Relaxed structures: amorphous Zr47Al31Hf11Y11 oxynitride with 12% N

A learned potential made each cell by melting and quenching, and DFT then relaxed it at 0 K.

A cell of the glass, with its volume free (Al12Hf4N8O56Y4Zr18), relaxed in r2SCAN+rVV10:
102
Lattice="10.6538 0 0 0 10.6538 0 0 0 10.6538" pbc="T T T"
O 5.423 3.222 0.15
O 6.571 9.423 0.133
O 6.898 1.366 0.158
Al 7.959 10.569 0.192
O 3.853 9.56 0.772
O 1.726 3.478 1.015
N 10.396 5.322 0.961
O 7.619 3.728 1.147
N 5.373 7.174 1.23
O 9.49 8.212 1.163
O 1.384 0.625 1.303
O 3.833 5.021 1.345
Zr 1.696 5.696 1.256
O 9.915 2.721 1.441
Hf 3.745 2.964 1.398
O 9.119 0.102 1.528
Al 5.423 9.001 1.566
Zr 0.495 9.422 1.617
Al 6.412 2.441 1.732
O 1.672 7.694 1.807
O 7.869 6.167 1.868
O 4.905 1.269 2.09
Zr 9.131 4.49 2.364
Zr 0.763 2.105 2.581
Zr 5.823 5.786 2.673
O 7.082 9.392 2.737
Zr 8.556 7.845 2.925
N 5.361 3.668 2.976
O 7.406 1.909 3.152
O 2.733 2.401 3.238
O 1.957 5.587 3.337
N 4.583 9.047 3.346
O 1.983 9.752 3.317
Zr 8.39 0.198 3.425
Zr 2.885 7.774 3.485
O 10.024 9.183 3.46
Zr 3.833 0.325 3.61
O 10.595 3.766 3.755
O 9.55 6.3 3.905
O 4.353 6.294 4.004
O 6.898 7.096 4.016
O 10.257 1.057 4.062
O 7.724 4.399 4.241
Y 3.575 4.246 4.399
Al 6.446 3.11 4.459
Zr 0.638 5.717 4.867
O 1.472 7.625 4.974
Zr 5.933 8.907 4.981
N 5.273 0.349 5.19
O 8.026 9.505 5.186
Y 0.714 9.843 5.165
Y 9.456 2.681 5.448
O 2.556 0.357 5.471
Zr 7.968 6.048 5.506
O 7.362 2.179 5.671
O 5.256 3.811 5.761
O 1.906 4.358 5.892
O 9.858 4.759 6.116
O 4.19 8.717 6.205
O 6.658 7.454 6.445
O 9.395 7.255 6.482
Zr 4.02 0.146 6.78
O 0.33 1.821 6.757
O 8.733 0.657 7.035
Al 7.011 1.159 7.064
O 3.577 2.143 7.305
Zr 8.477 9.06 7.266
Al 4.856 3.412 7.432
O 7.657 5.354 7.402
O 10.634 9.55 7.418
Zr 1.744 2.964 7.49
O 6.565 10.058 7.544
O 2.021 7.142 7.714
Al 3.536 8.073 7.689
Hf 9.798 5.674 7.937
Al 6.492 6.648 8.082
O 3.782 4.646 8.221
O 2.59 9.53 8.232
N 6.152 2.367 8.291
Hf 10.142 0.778 8.489
N 0.851 4.544 8.566
Al 2.32 5.615 8.551
Al 0.927 8.491 8.592
N 4.922 7.58 8.763
O 7.555 7.925 8.794
O 10.307 7.275 9.014
Al 5.944 9.178 9.098
O 4.734 10.624 9.076
O 1.096 1.835 9.24
O 9.13 2.35 9.337
O 8.838 10.176 9.373
O 8.993 4.81 9.557
O 6.439 5.485 9.583
Al 5.29 1.566 9.815
Zr 7.334 3.521 9.767
O 2.589 6.292 10.141
O 0.95 9.43 10.155
Zr 2.786 10.547 10.197
Zr 10.639 3.494 10.301
O 3.566 1.756 10.39
Hf 4.662 6.14 10.372
Y 8.574 6.836 10.528

A cell of the glass, with its volume free (Al11Hf4N7O54Y4Zr17), relaxed in r2SCAN+rVV10:
97
Lattice="10.645 0 0 0 10.645 0 0 0 10.645" pbc="T T T"
Al 9.874 8.058 0.037
Zr 7.695 0.244 0.122
O 0.59 6.726 0.324
Y 1.383 10.349 0.544
Hf 0.573 3.092 0.793
O 4.186 7.104 0.942
Hf 5.359 2.917 1.119
N 7.228 6.138 1.09
O 4.127 4.522 1.212
O 6.195 0.996 1.336
O 3.464 10.157 1.268
Zr 8.269 4.097 1.601
Al 5.787 7.174 1.687
N 6.039 9.015 1.68
O 1.406 4.632 1.764
O 9.43 8.011 1.775
O 8.726 0.099 1.968
O 0.933 1.312 1.953
O 9.645 2.822 2.269
O 1.363 8.62 2.281
Zr 0.681 6.486 2.371
Al 8.372 6.778 2.373
Al 3.814 5.504 2.638
Zr 4.741 0.128 2.656
O 4.402 2.101 2.701
O 6.66 3.431 2.678
O 9.469 5.465 2.702
Zr 7.569 9.442 3.03
O 5.289 6.374 3.146
Zr 10.091 1.001 3.209
O 2.526 6.497 3.434
N 7.683 7.48 3.938
O 3.941 4.407 4.057
O 3.818 9.462 4.141
Zr 1.844 8.802 4.195
O 6.318 10.564 4.217
O 1.038 0.045 4.295
O 0.161 7.421 4.38
Zr 5.482 3.089 4.462
Al 6.302 6.37 4.577
N 9.06 9.883 4.572
O 6.923 4.791 4.933
Al 9.206 8.044 4.886
O 4.273 1.421 5.045
O 9.641 1.898 5.034
Zr 3.094 5.665 5.45
O 7.089 2.314 5.662
O 1.066 5.171 5.745
Hf 8.069 0.557 5.761
O 5.031 6.59 5.801
Zr 4.794 10.239 5.791
Y 8.625 3.897 5.874
O 2.277 7.527 5.964
Zr 0.578 0.572 6.197
O 1.643 2.444 6.179
Al 0.504 6.877 6.348
O 4.692 3.49 6.413
O 9.306 7.224 6.438
Al 3.374 1.968 6.539
O 2.667 0.164 6.673
N 0.588 9.177 6.803
O 6.759 10.061 6.849
O 4.359 8.845 7.136
O 9.347 0.461 7.31
O 4.838 1.123 7.538
O 3.143 5.41 7.474
O 10.047 3.383 7.616
Zr 1.386 4.08 7.557
Hf 4.779 6.89 7.815
Zr 2.357 9.037 7.893
O 7.438 4.157 7.995
O 0.561 6.115 8.02
Y 9.374 8.879 8.032
O 3.033 2.775 8.162
Al 6.103 0.209 8.276
Zr 5.488 3.226 8.258
O 6.528 7.263 8.669
O 7.105 1.522 8.879
Zr 8.782 2.829 9.105
O 5.154 5.1 9.107
N 3.413 7.654 9.173
Al 3.124 1.543 9.413
O 3.024 10.383 9.406
O 9.146 6.834 9.503
Al 10.581 5.657 9.648
O 1.314 4.362 9.679
Zr 7.332 5.744 9.657
O 0.427 9.032 9.669
O 5.946 9.953 9.71
O 4.624 2.256 9.998
O 8.594 9.271 10.143
Y 3.091 5.64 10.193
O 1.65 1.775 10.291
O 9.359 1.452 10.404
N 9.499 4.289 10.449
O 6.998 3.578 10.594
Zr 4.404 8.958 10.552

A cell of the glass, with its volume free (Al11Hf4N7O54Y4Zr17), relaxed in r2SCAN+rVV10:
97
Lattice="10.6337 0 0 0 10.6337 0 0 0 10.6337" pbc="T T T"
Al 3.368 4.826 0.011
O 3.951 3.277 0.478
O 9.378 4.838 0.496
Zr 3.644 10.523 0.491
O 8.05 1.982 0.644
O 1.702 4.878 0.601
O 3.929 6.413 0.585
Zr 1.973 7.144 0.692
O 0.117 0.123 0.846
O 8.091 10.075 0.892
O 7.825 6.938 1.315
O 5.25 0.836 1.375
O 6.706 4.215 1.594
Al 0.186 4.711 1.611
N 2.847 8.905 1.633
O 2.393 1.157 1.723
O 0.317 2.903 1.797
O 0.696 6.423 2.148
O 5.758 8.473 2.068
Y 9.191 1.189 2.323
Al 7.727 5.452 2.331
Y 5.043 2.851 2.382
Hf 7.751 8.777 2.397
O 10.037 8.657 2.464
Hf 1.058 9.806 2.457
Al 4.189 8.63 2.952
Al 1.474 2.094 3.074
O 9.375 5.25 3.074
Al 10.09 7.042 3.314
N 0.389 0.713 3.604
O 6.613 5.931 3.586
O 3.719 7.105 3.738
O 7.932 10.349 3.654
O 8.61 2.66 3.847
N 4.112 4.242 3.849
O 8.435 7.651 3.969
Al 4.915 5.833 4.083
O 4.509 9.86 4.141
O 1.067 3.594 4.153
O 1.763 9.04 4.297
O 2.775 1.631 4.436
O 5.86 1.873 4.473
Zr 9.796 4.072 4.865
O 0.265 6.705 4.87
Al 7.483 2.035 5.066
Al 7.222 6.867 5.096
Zr 2.907 3.625 5.259
Zr 2.273 7.333 5.331
Al 8.351 9.793 5.282
Zr 4.442 0.663 5.416
Zr 1.01 0.108 5.477
O 5.531 6.567 5.602
O 10.049 9.463 5.59
O 8.519 5.784 5.743
O 7.945 0.664 6.124
O 8.232 3.174 6.239
N 7.677 8.36 6.319
O 0.041 1.573 6.402
N 2.776 5.389 6.419
Zr 9.759 7.537 6.514
O 2.765 10.552 6.625
O 10.592 4.267 6.667
O 4.012 2.53 6.756
O 3.588 7.936 6.765
O 1.132 7.592 7.063
O 5.4 10.358 7.071
O 6.154 4.789 7.319
Hf 4.628 6.094 7.365
Zr 9.146 1.642 7.614
Zr 8.093 4.844 7.557
Zr 1.262 5.14 7.903
Hf 6.851 9.178 7.983
Zr 3.757 9.472 8.049
N 9.734 6.226 8.222
O 10.204 9.103 8.215
O 5.444 7.681 8.409
Zr 4.08 2.786 8.745
O 7.924 0.178 8.802
O 8.7 3.294 8.77
O 1.941 3.462 8.826
Al 0.983 8.12 8.784
O 4.107 4.872 9.003
O 10.355 1.107 9.174
O 1.829 6.577 9.305
O 3.131 1.103 9.516
O 6.031 2.394 9.533
O 2.338 9.111 9.47
O 7.313 5.588 9.573
O 7.895 8.293 9.58
N 5.227 9.787 9.847
Zr 9.615 9.97 9.943
Zr 9.084 6.649 10.094
Zr 7.504 3.677 10.412
Zr 6.592 0.604 10.505
Y 1.227 2.082 10.476
O 0.069 8.024 10.464
Y 5.851 7.428 10.627

A cell of the glass, with its volume free (Al12Hf4N8O56Y4Zr18), relaxed in r2SCAN+rVV10:
102
Lattice="10.7715 0 0 0 10.7715 0 0 0 10.7715" pbc="T T T"
Al 6.214 3.969 0.247
O 5.25 5.497 0.3
O 8.651 10.02 0.314
O 6.377 0.567 0.428
O 7.935 4.352 0.371
Al 4.714 1.216 0.533
Y 0.952 1.888 0.539
N 2.019 6.034 0.535
Al 10.327 9.29 0.641
Al 8.082 0.83 0.885
Zr 8.883 6.11 0.941
O 4.964 2.954 1.034
O 1.396 8.786 1.168
O 10.718 0.117 1.446
O 3.393 0.392 1.365
Hf 3.272 4.44 1.438
N 9.758 7.871 1.715
Hf 5.483 7.165 1.815
O 6.582 8.815 1.751
O 3.571 7.942 1.958
O 2.055 3.033 2.088
O 10.341 2.491 2.327
O 7.338 6.305 2.337
Hf 0.763 6.877 2.252
N 10.104 5.29 2.617
Zr 2.638 9.862 2.622
O 8.127 0.92 2.655
O 4.685 5.448 2.809
O 2.144 5.385 3.045
O 6.953 3.455 3.217
Y 8.12 8.405 3.293
Zr 10.088 0.833 3.4
Zr 0.655 3.822 3.429
O 1.08 10.439 3.815
Al 5.522 4.264 3.926
Zr 8.329 5.042 3.906
O 5.456 7.662 4.017
Al 7.205 1.77 4.086
Zr 3.38 6.865 4.08
O 5.809 0.654 4.195
N 1.171 7.568 4.171
O 4.045 3.47 4.332
O 3.374 8.945 4.279
O 3.348 0.592 4.391
O 9.656 9.596 4.454
O 0.569 1.983 4.74
O 8.5 6.832 4.817
O 9.176 3.707 5.013
Al 0.548 9.101 5.01
Hf 5.042 9.758 5.065
Al 1.814 0.769 5.227
O 8.644 1.133 5.174
O 6.399 5.159 5.217
O 7.033 9.286 5.326
O 0.907 4.502 5.395
Zr 4.498 1.962 5.497
O 6.426 2.646 5.568
Zr 0.922 6.409 5.997
N 2.912 6.37 5.96
Y 6.669 7.155 6.141
Al 9.119 2.465 6.284
O 1.325 10.203 6.289
Zr 8.788 9.666 6.357
O 2.415 1.933 6.516
Al 1.135 3.229 6.598
O 10.527 8.3 6.557
O 4.725 0.145 6.731
O 4.699 8.347 6.851
Zr 6.38 4.093 7.232
Al 3.941 6.742 7.343
O 4.702 2.931 7.415
O 10.408 2.862 7.38
O 8.096 8.147 7.515
O 7.943 2.66 7.62
O 9.611 0.026 7.728
N 5.552 5.941 7.824
O 2.04 4.032 7.904
O 8.407 5.285 7.994
O 0.536 6.282 8.005
Zr 0.693 10.137 8.304
Zr 4.472 9.84 8.445
Zr 9.42 7.02 8.542
Zr 3.094 2.33 8.63
O 6.51 9.946 8.731
Y 6.704 1.346 8.936
O 3.275 6.48 9.01
O 2.578 9.184 8.988
O 1.464 0.996 9.185
O 6.383 3.538 9.333
Zr 8.985 3.662 9.333
N 4.406 0.937 9.466
Zr 1.31 5.032 9.544
Al 5.083 6.377 9.53
O 10.602 8.798 9.631
O 0.094 3.416 10.063
O 10.059 5.694 10.078
O 7.968 7.323 10.183
O 8.496 1.868 10.279
O 2.759 3.497 10.333
N 4.98 8.075 10.355
Zr 6.966 9.043 10.49
Zr 2.815 7.886 10.627

A cell of the glass, with its volume free (Al11Hf4N7O54Y4Zr17), relaxed in r2SCAN+rVV10:
97
Lattice="10.5323 0 0 0 10.5323 0 0 0 10.5323" pbc="T T T"
O 10.394 3.703 0.122
Y 6.386 5.468 0.142
N 0.679 0.762 0.153
O 6.744 7.928 0.29
Zr 4.861 8.876 0.342
O 8.683 5.94 0.503
N 4.525 0.496 0.649
O 7.412 1.065 0.596
O 4.723 3.799 0.714
Y 0.726 9.048 0.708
N 4.003 7.049 0.799
O 7.349 3.722 1.182
O 2.645 2.08 1.626
Hf 9.194 4.339 1.712
O 9.337 2.178 1.775
Zr 8.54 7.665 1.811
O 0.083 7.402 2.048
Zr 0.664 1.412 2.147
O 2.074 10.016 2.284
O 10.031 10.209 2.371
Zr 7.312 2.028 2.538
Zr 3.878 3.646 2.513
O 4.88 9.022 2.49
O 6.132 6.073 2.621
Zr 3.846 0.542 2.737
O 0.431 4.097 2.861
O 2.979 5.298 2.927
Zr 4.285 6.999 2.87
O 8.783 5.99 3.022
Zr 0.991 6.086 3.279
O 7.77 8.817 3.283
N 5.769 0.903 3.538
O 8.213 3.684 3.617
O 5.622 3.666 3.729
O 2.471 7.574 3.654
Al 1.942 9.197 3.882
O 3.516 2.252 3.967
O 8.369 1.027 4.063
Hf 6.175 9.384 4.202
Al 9.782 10.402 4.152
O 0.526 1.266 4.262
Zr 7.175 5.376 4.265
O 0.337 8.98 4.506
O 3.131 10.239 4.604
Al 5.251 2.26 4.834
Y 10.058 3.422 4.844
O 5.296 7.616 4.762
N 0.278 5.921 5.122
O 8.159 6.893 5.463
Al 7.901 1.008 5.778
Y 2.21 1.403 5.915
O 6.709 2.368 6.027
O 1.368 3.429 6.044
Zr 9.974 7.818 5.972
O 9.158 10.06 5.958
O 6.555 10.279 6.013
O 3.502 5.63 6.114
O 4.312 1.809 6.275
O 6.28 5.367 6.313
O 9.342 1.919 6.494
O 8.593 4.37 6.519
Zr 1.602 5.413 6.605
Zr 4.812 6.962 6.788
O 4.161 9.009 6.87
O 1.264 7.541 6.953
Al 7.72 6.332 7.156
O 1.029 10.301 7.156
Zr 5.101 0.361 7.397
Al 10 0.497 7.4
Al 9.587 3.405 7.697
Hf 6.709 3.699 7.71
O 6.511 7.6 7.809
N 9.11 7.533 7.906
Zr 2.446 8.938 7.937
O 3.236 0.404 8.21
N 0.281 4.816 8.215
O 0.146 2.169 8.529
O 3.526 7.152 8.495
O 8.871 0.06 8.731
O 5.713 1.964 8.71
O 7.675 5.376 8.717
O 8.238 2.872 8.796
O 5.186 4.638 8.782
Zr 7.814 8.79 9.056
O 2.701 2.689 9.243
O 5.98 9.949 9.21
Zr 9.877 6.286 9.332
Al 1.146 3.664 9.402
Al 3.9 3.9 9.693
O 1.099 7.234 9.893
O 2.471 4.919 9.983
Al 2.771 6.635 10.017
O 2.75 9.292 10.033
Hf 2.701 0.897 10.163
Al 5.97 1.002 10.161
Zr 9.312 1.699 10.167
O 9.222 8.468 10.531

A cell of the glass, with its volume free (Al12Hf4N8O56Y4Zr18), relaxed in r2SCAN+rVV10:
102
Lattice="10.7585 0 0 0 10.7585 0 0 0 10.7585" pbc="T T T"
O 2.453 5.886 0.051
Zr 4.299 6.943 0.082
O 4.179 8.992 0.065
O 10.398 2.75 0.213
O 3.691 1.965 0.816
O 8.415 7.472 0.837
Al 10.105 7.954 0.999
O 2.176 10.418 0.962
Y 6.971 4.576 1.16
O 10.148 9.734 1.209
O 4.4 4.5 1.468
O 1.781 3.883 1.573
O 6.056 6.59 1.799
Y 8.504 0.254 1.952
Zr 1.719 5.957 1.951
N 3.524 7.199 1.997
Al 7.193 7.912 2.083
O 6.732 9.599 2.108
Hf 10.543 3.276 2.172
O 0.123 7.123 2.332
Zr 3.635 9.282 2.28
N 8.826 4.382 2.373
Zr 4.814 2.431 2.451
O 6.694 1.594 2.566
N 4.204 0.582 3.235
N 9.483 1.911 3.235
O 6.178 4.074 3.193
Zr 4.714 5.727 3.299
O 0.435 4.771 3.519
O 8.278 7.699 3.456
O 2.259 9.219 3.612
Zr 9.436 5.966 3.65
Zr 6.042 10.648 3.909
O 1.304 2.056 3.965
Zr 7.829 3.126 4.013
O 2.651 5.833 3.954
O 5.029 8.81 4.045
O 3.99 3.557 4.173
O 8.191 10.576 4.292
Zr 1.952 3.935 4.664
Y 2.518 0.354 4.812
O 5.773 6.275 4.894
O 0.179 10.105 4.932
Zr 10.306 1.282 5.034
N 8.421 4.902 5.101
O 10.356 7.241 5.081
Zr 9.099 8.882 5.066
O 6.211 1.99 5.186
Y 1.664 7.849 5.16
Al 4.777 2.877 5.699
O 8.711 2.218 5.932
O 5.921 10.313 5.948
O 0.386 3.392 5.965
Al 7.135 6.04 6.145
Zr 5.44 8.295 6.095
O 3.269 2.073 6.154
N 7.615 7.914 6.257
O 3.477 7.375 6.352
O 2.326 9.679 6.457
O 2.49 4.605 6.594
Zr 7.378 0.722 6.844
O 0.895 1.136 6.861
Zr 9.424 4.11 6.882
O 5.066 4.018 6.983
N 9.253 10.138 6.957
O 5.746 6.534 7.375
O 7.663 4.893 7.461
Hf 3.958 5.74 7.511
Zr 1.914 2.759 7.561
Hf 0.497 10.081 7.613
O 0.981 8.012 7.665
Al 8.268 8.789 7.796
Al 2.895 8.638 7.857
O 4.613 9.099 7.976
N 6.876 2.067 8.228
O 10.455 5.311 8.163
O 7.087 9.923 8.441
O 9.837 2.841 8.589
Zr 6.331 4.024 8.692
O 3.041 7.093 8.866
O 8.985 7.741 8.953
O 3.041 2.041 9.118
O 2.159 9.918 9.072
O 1.578 4.072 9.237
Hf 0.95 6.591 9.244
O 4.487 4.935 9.441
Al 5.68 9.321 9.378
O 10.717 0.18 9.513
Al 10.572 4.133 9.707
Al 9.696 1.57 9.826
Al 6.693 1.438 9.93
O 7.471 5.287 9.968
Al 7.817 6.994 9.964
O 6.206 7.732 9.985
O 5.454 0.216 10.123
Zr 3.428 0.35 10.247
O 0.632 8.128 10.523
O 8.248 1.04 10.639
O 6.167 2.973 10.646
Zr 3.12 3.746 10.677
O 10.631 5.583 10.743
Al 0.773 9.896 10.757
